Relaxed surfaces of VCoScB6 (Pmma)

Miller indices refer to the conventional cell with roughly a = 5.8 Å, b = 3.1 Å, c = 8.2 Å. A slab's termination, or an adsorbate's site, needn't be the most stable one. Unless it was free, the lattice is the bulk crystal's, which may come from another functional.

A (013) slab (72 B, 12 Co, 12 Sc and 12 V atoms), relaxed in r2SCAN:
108
Lattice="5.8345 0 0 0 12.4297 0 0 0 26.1689" pbc="T T F"
B 0.645 10.485 7.523
B 2.273 10.485 7.523
B 1.459 6.336 7.574
Co 1.459 8.623 7.736
Sc 1.459 0.525 7.773
B 2.982 2.45 7.755
B 5.769 2.45 7.755
B 4.376 6.391 7.812
B 1.459 2.988 8.035
Sc 4.376 9.118 8.049
V 2.954 4.754 8.134
V 5.797 4.754 8.134
B 0.045 7.024 8.08
B 2.872 7.024 8.08
Co 4.376 1.012 8.33
B 4.376 3.092 8.326
B 3.475 11.451 8.292
B 5.277 11.451 8.292
B 0.532 8.132 9.452
B 2.386 8.132 9.452
B 2.985 0.073 9.648
B 5.767 0.073 9.648
B 1.459 3.997 9.555
Co 1.459 6.236 9.714
B 4.376 4.179 9.754
Sc 1.459 10.542 9.896
V 2.925 2.366 10.05
V 5.826 2.366 10.05
Sc 4.376 6.657 10.221
B 1.459 0.568 10.251
B 0.065 4.679 10.323
B 2.852 4.679 10.323
Co 4.376 10.972 10.274
B 4.376 0.692 10.442
B 3.466 9.033 10.467
B 5.286 9.033 10.467
B 1.459 1.652 11.612
B 0.543 5.787 11.569
B 2.374 5.787 11.569
Co 1.459 3.851 11.737
B 2.982 10.122 11.75
B 5.77 10.122 11.75
B 4.376 1.81 11.779
Sc 1.459 8.153 11.881
V 0.002 12.419 12.052
V 2.915 12.419 12.052
Sc 4.376 4.272 12.243
B 0.063 2.307 12.35
B 2.854 2.307 12.35
B 1.459 10.615 12.344
Co 4.376 8.607 12.378
B 4.376 10.763 12.507
B 3.467 6.664 12.56
B 5.285 6.664 12.56
B 0.55 3.409 13.609
B 2.367 3.409 13.609
B 1.459 11.739 13.662
Co 1.459 1.466 13.791
B 2.981 7.766 13.819
B 5.771 7.766 13.819
B 4.376 11.888 13.825
Sc 1.459 5.801 13.926
V 2.92 10.084 14.117
V 5.832 10.084 14.117
Sc 4.376 1.92 14.288
Co 4.376 6.222 14.432
B 1.459 8.263 14.39
B 0.065 12.381 14.419
B 2.853 12.381 14.419
B 3.46 4.286 14.6
B 5.291 4.286 14.6
B 4.376 8.421 14.557
B 0.548 1.04 15.702
B 2.369 1.04 15.702
B 1.459 9.381 15.727
B 2.982 5.394 15.846
B 5.769 5.394 15.846
Sc 1.459 3.416 15.948
B 4.376 9.505 15.918
Co 1.459 11.531 15.895
V 0.008 7.708 16.119
V 2.909 7.708 16.119
Sc 4.376 11.961 16.272
B 1.459 5.894 16.415
Co 4.376 3.837 16.455
B 0.068 10 16.521
B 2.85 10 16.521
B 4.376 6.076 16.614
B 3.449 1.941 16.717
B 5.303 1.941 16.717
B 1.459 6.981 17.843
Co 1.459 9.061 17.838
B 0.558 11.052 17.877
B 2.359 11.052 17.877
V 0.037 5.319 18.034
V 2.88 5.319 18.034
Sc 1.459 0.955 18.12
B 2.962 3.05 18.089
B 5.79 3.05 18.089
B 4.376 7.085 18.134
Co 4.376 1.45 18.433
B 1.459 3.682 18.357
B 0.065 7.623 18.414
B 2.852 7.623 18.414
Sc 4.376 9.549 18.396
B 4.376 3.737 18.595
B 3.562 12.018 18.645
B 5.19 12.018 18.645

A (211) slab (60 B, 10 Co, 10 Sc and 10 V atoms), relaxed in r2SCAN:
90
Lattice="8.5496 0 0 2.284 8.4363 0 0 0 24.4171" pbc="T T F"
B 1.267 3.031 7.511
B 5.757 3.023 7.594
B 9.639 4.628 7.666
Co 7.92 3.507 7.788
Sc 3.664 4.215 7.832
B 6.726 0.146 7.895
B 2.379 0.323 7.928
B 6.738 1.77 7.978
B 5.346 6.04 8.028
V 4.59 1.097 8.184
V 8.848 1.122 8.212
B 2.426 1.976 8.19
B 6.097 4.557 8.172
Sc 7.95 6.389 8.343
B 10.119 7.537 8.539
B 5.733 7.592 8.457
B 1.886 5.829 8.556
Co 3.678 7.064 8.58
B 3.467 2.476 9.546
B 7.615 2.477 9.496
B 7.321 4.204 9.58
Co 5.569 2.993 9.733
B 6.733 8.045 9.848
Sc 1.314 3.633 9.94
B 3.077 5.508 9.91
B 2.431 8.226 9.936
V 2.28 0.535 10.166
V 6.554 0.547 10.161
B 4.414 1.269 10.344
B 3.789 3.994 10.347
B 8.692 1.473 10.388
Sc 5.583 5.867 10.472
Co 9.86 6.519 10.57
B 8.085 5.305 10.682
B 3.4 7.04 10.685
B 7.759 7.018 10.739
B 5.372 1.965 11.583
B 1.165 1.936 11.683
B 5.05 3.671 11.656
Co 3.277 2.46 11.761
Sc 7.548 3.117 11.918
B 9.321 4.976 11.978
B 4.419 7.492 11.973
B 8.696 7.707 12.01
V 0 0 12.209
V 4.275 0 12.209
B 2.138 0.73 12.407
B 6.415 0.945 12.444
B 1.512 3.46 12.439
Sc 3.286 5.32 12.499
Co 7.557 5.976 12.656
B 9.669 6.5 12.734
B 5.784 4.766 12.761
B 5.462 6.472 12.834
B 3.075 1.418 13.678
B 7.434 1.397 13.732
B 2.749 3.132 13.735
Co 0.974 1.918 13.847
Sc 5.251 2.569 13.945
B 2.142 6.963 14.029
B 7.045 4.442 14.07
B 6.42 7.168 14.073
V 4.279 7.89 14.256
V 8.553 7.901 14.251
B 8.403 0.211 14.481
B 7.757 2.928 14.507
Sc 9.519 4.803 14.477
B 4.101 0.391 14.569
Co 5.265 5.444 14.684
B 3.513 4.233 14.837
B 3.219 5.96 14.921
B 7.367 5.96 14.872
Co 7.156 1.372 15.838
B 0.715 0.9 15.878
B 8.947 2.607 15.861
B 5.101 0.845 15.96
Sc 2.884 2.047 16.074
B 4.737 3.879 16.245
B 8.408 6.46 16.227
V 1.986 7.314 16.205
V 6.244 7.34 16.233
B 5.487 2.397 16.389
B 4.096 6.666 16.439
B 8.454 8.113 16.489
B 4.107 8.291 16.522
Sc 7.17 4.221 16.585
Co 2.914 4.929 16.63
B 1.194 3.808 16.751
B 5.077 5.414 16.823
B 9.566 5.406 16.906

A (210) slab (60 B, 10 Co, 10 Sc and 10 V atoms), relaxed in r2SCAN with the first 34 atoms held:
90
Lattice="8.1624 0 0 0 8.5496 0 0 0 24.8954" pbc="T T F"
V 0 0 11.048
B 0.978 2.137 11.048
B 7.409 2.137 11.048
V 0 4.275 11.048
B 0.753 6.412 11.048
B 7.185 6.412 11.048
B 4.75 1.515 11.715
B 3.412 5.79 11.715
B 6.417 1.182 12.071
Sc 2.941 3.279 12.114
Co 5.904 3.279 12.114
B 1.745 5.457 12.071
Co 2.258 7.554 12.114
Sc 5.221 7.554 12.114
B 1.745 1.102 12.158
B 6.417 5.376 12.158
B 3.412 0.769 12.514
B 4.75 5.044 12.514
B 0.753 0.147 13.181
B 7.185 0.147 13.181
V 0 2.284 13.181
B 0.978 4.421 13.181
B 7.409 4.421 13.181
V 0 6.559 13.181
B 4.75 3.799 13.847
B 3.412 8.074 13.847
Co 2.258 1.289 14.247
Sc 5.221 1.289 14.247
B 6.417 3.466 14.204
Sc 2.941 5.563 14.247
Co 5.904 5.563 14.247
B 1.745 7.741 14.204
B 1.745 3.386 14.29
B 6.417 7.66 14.29
B 3.334 1.215 7.611
B 4.828 5.49 7.611
B 6.404 0.79 7.931
B 1.749 1.001 7.877
Sc 5.175 2.895 7.875
B 1.758 5.064 7.931
B 6.414 5.276 7.877
Sc 2.988 7.17 7.875
Co 2.281 2.906 8.015
Co 5.882 7.18 8.015
B 4.764 0.457 8.1
B 3.399 4.732 8.1
B 0.717 4.08 8.753
B 7.185 4.101 8.845
B 0.978 8.376 8.845
B 7.445 8.355 8.753
V 8.155 1.943 8.944
V 0.007 6.218 8.944
B 3.4 3.508 9.584
B 4.762 7.783 9.584
B 1.716 3.206 9.942
B 6.446 7.48 9.942
Co 5.879 0.978 10.021
B 6.423 3.087 10.002
Co 2.284 5.253 10.021
B 1.74 7.362 10.002
Sc 2.941 0.965 10.071
Sc 5.221 5.24 10.071
B 4.756 2.754 10.378
B 3.406 7.029 10.378
B 3.418 3.059 14.677
B 4.744 7.333 14.677
V 8.136 0.259 15.247
V 0.027 4.534 15.247
B 0.776 2.398 15.3
B 7.187 2.431 15.327
B 0.975 6.706 15.327
B 7.386 6.673 15.3
B 3.411 1.849 16.044
B 4.752 6.124 16.044
Co 2.238 3.657 16.343
Co 5.925 7.932 16.343
Sc 5.235 3.658 16.396
Sc 2.928 7.933 16.396
B 4.772 1.066 16.607
B 6.386 1.418 16.607
B 1.778 1.556 16.562
B 3.39 5.34 16.607
B 1.777 5.693 16.607
B 6.384 5.831 16.562
V 8.128 2.518 17.247
V 0.034 6.792 17.247
B 0.884 0.395 17.41
B 7.42 0.361 17.42
B 0.742 4.636 17.42
B 7.278 4.67 17.41

A (112) slab (60 B, 10 Co, 10 Sc and 10 V atoms), relaxed in r2SCAN with the first 29 atoms held:
90
Lattice="6.6185 0 0 2.9504 9.8476 0 0 0 26.1737" pbc="T T F"
B 5.399 3.311 11.035
B 3.361 5.303 11.063
B 1.352 1.432 11.428
Co 9.38 9.793 11.567
B 8.642 7.775 11.867
B 7.408 8.967 11.874
V 6.619 6.766 12.016
B 5.829 4.564 12.158
B 4.595 5.756 12.166
Co 3.857 3.738 12.465
B 2.316 2.252 12.605
B 4.888 0.372 12.998
B 3.257 8.228 12.97
B 4.595 7.191 13.134
Sc 5.333 9.589 13.091
Sc 6.429 2.402 13.225
B 7.167 4.8 13.182
V 2.572 5.995 13.158
B 3.924 1.77 13.318
B 1.886 3.762 13.346
B 9.446 9.738 13.711
Co 7.904 8.252 13.85
B 7.167 6.234 14.15
B 5.933 7.426 14.157
V 5.143 5.225 14.299
B 4.354 3.023 14.442
B 3.12 4.215 14.449
Co 2.382 2.197 14.749
B 0.841 0.711 14.888
B 7.457 8.766 7.65
V 9.362 9.69 7.626
B 8.7 7.707 7.656
B 5.401 5.371 8.087
Co 6.89 6.868 8.054
B 4.484 0.445 8.41
B 3.115 1.431 8.45
B 1.288 3.427 8.531
B 6.945 4.823 8.548
B 3.543 7.915 8.476
Sc 5.386 2.922 8.568
Sc 2.865 5.504 8.632
B 4.89 6.891 8.572
V 5.522 9.089 8.741
B 2.85 2.999 9.015
Co 1.285 1.528 9.264
B 5.901 0.707 9.512
B 3.477 9.316 9.582
B 7.326 6.084 9.848
V 8.09 8.3 9.799
B 6.053 7.274 9.882
Co 5.38 5.308 10.219
B 3.827 3.812 10.278
B 6.35 1.912 10.693
B 4.723 9.777 10.684
Sc 3.857 1.292 10.85
B 6.071 8.733 10.842
B 2.033 6.346 10.881
V 4.039 7.537 10.88
Sc 1.306 3.946 10.983
B 8.378 6.689 15.286
Sc 3.826 8.053 15.341
B 6.369 8.675 15.303
B 3.105 5.643 15.445
Sc 4.955 0.85 15.469
B 5.7 3.259 15.468
V 7.729 4.46 15.452
B 2.463 0.232 15.63
B 7.063 2.226 15.642
Co 6.377 6.702 16.085
B 7.938 8.184 16.05
B 5.726 4.721 16.425
V 3.672 3.645 16.532
B 4.443 5.918 16.47
B 2.89 1.443 16.826
B 1.655 2.622 16.847
Co 0.892 0.614 17.01
B 8.911 9.004 17.309
V 6.194 2.892 17.588
B 6.922 5.116 17.702
Sc 2.305 6.463 17.72
B 5.685 0.745 17.822
B 4.318 1.745 17.788
B 1.654 4.07 17.777
B 4.825 7.173 17.76
B 3.856 8.571 17.783
Sc 6.355 9.088 17.776
Co 4.909 5.108 18.238
B 6.369 6.62 18.217
B 4.358 3.247 18.626
B 3.109 4.276 18.591
